Relaxed crystal structures

MoB2 (P63/mmc), relaxed in r2SCAN:
{"group": "P6_3/mmc", "cell": {"a": 3.014, "c": 13.914}, "sites": [["Mo", "4f", "1/3", "2/3", 0.1363], ["B", "2b", 0, 0, 0.25], ["B", "2d", "1/3", "2/3", 0.75], ["B", "4f", "1/3", "2/3", 0.9772]]}
